Relaxed structures: GaAs0.75Sb0.25/In0.4375Al0.5625As on In0.375Al0.625As(001)

Each layer is strained to the substrate's lattice, and an alloy is one quasirandom cell.

Bulk GaAs0.75Sb0.25, strained in its (001) plane (12 As, 16 Ga and 4 Sb atoms), relaxed in r2SCAN+rVV10:
32
Lattice="8.235 0 0 0 8.235 0 0 0 11.427" pbc="T T T"
Ga 0.102 4.105 0.642
Ga 0.022 0.015 0.716
Ga 4.097 0 0.737
Ga 4.011 4.119 0.667
As 2.044 0.013 2.116
As 6.194 0.019 2.119
As 2.041 4.102 2.116
Sb 6.19 4.109 2.12
Ga 1.983 6.179 3.447
Ga 2.052 2.052 3.522
Ga 6.179 1.974 3.639
Ga 6.278 6.273 3.57
As 0.046 2.041 4.972
As 4.068 2.039 4.971
As 0.062 6.193 4.971
Sb 4.082 6.19 4.977
Ga 0.109 0.004 6.375
Ga 4.022 4.021 6.428
Ga 0.092 4.113 6.353
Ga 4.004 0.092 6.454
As 2.039 0.016 7.884
Sb 6.189 0.016 7.879
As 2.041 4.099 7.876
Sb 6.189 4.099 7.878
Ga 2.04 2.044 9.285
Ga 2.057 6.189 9.263
Ga 6.172 6.175 9.437
Ga 6.187 2.058 9.466
As 0.046 2.045 10.74
As 4.068 2.046 10.742
As 0.043 6.191 10.735
As 4.069 6.19 10.738

A superlattice of the two layers (14 Al, 42 As, 24 Ga, 10 In and 6 Sb atoms), relaxed in r2SCAN:
96
Lattice="8.235 0 0 0 8.235 0 0 0 34.7347" pbc="T T T"
Ga 0.059 4.108 0.602
Ga 8.219 0.013 0.695
Ga 4.053 4.135 0.702
Ga 4.134 8.222 0.778
As 2.029 0.018 2.087
As 2.023 4.097 2.075
As 6.209 0.007 2.169
Sb 6.209 4.127 2.168
Ga 1.974 6.177 3.424
Ga 2.044 2.055 3.511
Ga 6.293 6.278 3.624
Ga 6.189 1.977 3.658
As 0.055 2.044 4.986
As 4.062 2.04 4.973
As 0.083 6.194 4.993
Sb 4.067 6.19 4.981
Ga 0.116 0.007 6.39
Ga 4.016 4.02 6.437
Ga 0.1 4.113 6.372
Ga 3.999 0.093 6.464
As 2.038 0.019 7.903
Sb 6.192 0.017 7.894
As 2.042 4.1 7.893
Sb 6.19 4.101 7.891
Ga 2.038 2.048 9.301
Ga 2.055 6.19 9.28
Ga 6.195 2.061 9.487
Ga 6.178 6.175 9.457
As 4.062 2.049 10.746
As 4.064 6.189 10.748
As 0.057 2.05 10.772
As 0.052 6.189 10.773
Ga 0.114 4.103 12.123
Ga 4 4.117 12.1
Ga 0.036 0.021 12.182
Ga 4.083 0.004 12.162
As 6.17 0.032 13.531
Sb 6.165 4.101 13.55
As 2.067 0.014 13.596
As 2.066 4.101 13.605
Ga 2.02 6.184 14.949
Ga 2.09 2.046 15.031
Ga 6.229 6.286 14.958
Ga 6.137 1.968 15.069
As -0.001 6.203 16.327
As 0.004 2.033 16.358
As 4.106 2.024 16.534
Sb 4.132 6.203 16.504
In 8.203 4.126 17.911
Al 4.137 4.025 17.979
In 0 8.226 17.968
Al 4.115 0.082 18.062
As 2.144 4.188 19.386
As 6.102 0.02 19.523
As 6.08 4.092 19.475
As 2.133 8.166 19.481
In 2.083 2.091 20.95
Al 6.15 2.076 20.903
Al 2.104 6.146 20.863
Al 6.13 6.155 20.852
As 8.23 6.07 22.176
As 4.122 6.168 22.304
As 4.242 2.06 22.441
As 8.113 2.158 22.35
Al 4.148 4.151 23.742
Al 8.195 4.163 23.746
Al 4.15 8.196 23.738
In 8.194 8.183 23.752
As 2.067 4.124 25.054
As 2.17 8.231 25.149
As 6.157 4.235 25.17
As 6.053 8.123 25.266
In 2.127 2.086 26.704
In 6.12 2.086 26.698
In 2.125 6.151 26.711
Al 6.124 6.151 26.704
As 8.13 6.165 28.074
As 0.003 2.066 28.194
As 4.242 6.149 28.29
As 4.128 2.077 28.41
In 8.196 4.156 29.73
Al 4.162 8.194 29.701
In 8.184 8.193 29.701
Al 4.153 4.151 29.751
As 2.158 8.102 31.094
As 2.154 4.239 31.162
As 6.076 4.124 31.288
As 6.068 8.226 31.263
In 2.108 2.025 32.562
Al 6.133 2.052 32.637
Al 2.092 6.202 32.624
Al 6.143 6.181 32.659
As 8.165 2.034 34.007
As 0.012 6.202 33.985
As 4.195 2.041 34.134
As 4.105 6.198 34.066
